Relaxed point defects in NaNbZrTi4Si10As2 (Pmm2)

Each is one defect in a periodic cell, named by the atoms that it adds and removes. Nearby atoms may have rearranged, and its site needn't be the most stable one. Unless it was free, the lattice is the bulk crystal's, which may come from another functional.

One interstitial He atom (As10HeNa5Nb5Si50Ti20Zr5), relaxed in r2SCAN with the lattice free:
96
Lattice="7.0524 -3.5528 0.2567 17.6286 -0.0009 0.6411 14.9919 -7.1071 25.0829" pbc="T T T"
Ti 10.467 -3.553 2.331
Ti 13.992 -3.554 2.459
Ti 17.518 -3.554 2.588
Ti 21.044 -3.554 2.716
Si 5.156 -1.777 2.746
Ti 24.57 -3.554 2.844
Si 8.681 -1.777 2.874
Si 12.207 -1.778 3.003
Si 15.733 -1.778 3.131
Si 19.258 -1.778 3.259
Si 8.624 -3.554 4.455
Si 12.15 -3.554 4.583
Si 15.675 -3.554 4.711
Si 19.201 -3.554 4.839
Si 22.727 -3.555 4.968
Ti 6.84 -1.778 4.972
Ti 10.365 -1.778 5.1
Ti 13.891 -1.778 5.228
Ti 17.417 -1.778 5.357
Ti 20.942 -1.779 5.484
Si 10.293 -3.554 7.089
Si 12.055 -5.331 7.156
Si 13.82 -3.554 7.218
Si 15.582 -5.33 7.285
Si 17.345 -3.554 7.347
Si 19.109 -5.33 7.412
Si 22.633 -5.332 7.543
Si 20.871 -3.555 7.474
Si 24.396 -3.555 7.604
Si 26.159 -5.33 7.671
Nb 8.458 -3.548 9.002
Nb 11.984 -3.554 9.124
Nb 15.51 -3.56 9.259
Nb 19.038 -3.552 9.386
Nb 22.559 -3.556 9.514
As 13.694 -5.33 10.323
As 17.244 -5.331 10.452
As 20.756 -5.33 10.602
As 24.283 -5.331 10.731
As 27.81 -5.334 10.858
Na 8.349 -3.931 12.351
Na 11.878 -3.564 12.452
Na 18.926 -3.758 12.715
Na 22.459 -6.753 12.862
He 15.384 -5.341 12.948
Na 29.514 -6.925 13.099
As 17.089 -7.112 15.049
As 20.603 -7.102 15.177
As 24.139 -7.099 15.306
As 27.661 -7.107 15.416
As 31.181 -7.116 15.563
Zr 11.757 -5.332 15.949
Zr 15.279 -5.331 16.081
Zr 18.802 -5.329 16.205
Zr 22.328 -5.332 16.336
Zr 25.859 -5.331 16.464
Si 13.436 -5.331 18.217
Si 15.201 -7.107 18.266
Si 16.961 -5.331 18.345
Si 18.726 -7.107 18.394
Si 22.252 -7.108 18.523
Si 20.487 -5.331 18.475
Si 24.013 -5.331 18.603
Si 25.778 -7.108 18.652
Si 27.539 -5.332 18.731
Si 29.303 -7.108 18.78
Ti 16.89 -7.107 20.353
Ti 20.414 -7.108 20.481
Ti 23.94 -7.108 20.609
Ti 27.466 -7.108 20.738
Ti 30.992 -7.108 20.866
Si 18.632 -8.884 20.982
Si 22.158 -8.884 21.11
Si 25.684 -8.884 21.238
Si 29.209 -8.884 21.366
Si 32.735 -8.884 21.495
Si 15.047 -7.108 22.447
Si 18.573 -7.108 22.575
Si 22.099 -7.108 22.703
Si 25.625 -7.108 22.831
Si 29.15 -7.108 22.96
Ti 20.314 -8.884 23.253
Ti 23.84 -8.884 23.382
Ti 27.366 -8.885 23.51
Ti 30.892 -8.885 23.638
Ti 34.417 -8.885 23.766
Si 16.716 -7.108 25.104
Si 20.242 -7.108 25.232
Si 22.005 -8.884 25.299
Si 25.53 -8.884 25.427
Si 23.768 -7.108 25.36
Si 27.293 -7.108 25.488
Si 29.056 -8.884 25.555
Si 30.819 -7.109 25.617
Si 32.582 -8.884 25.684
Si 36.107 -8.885 25.812
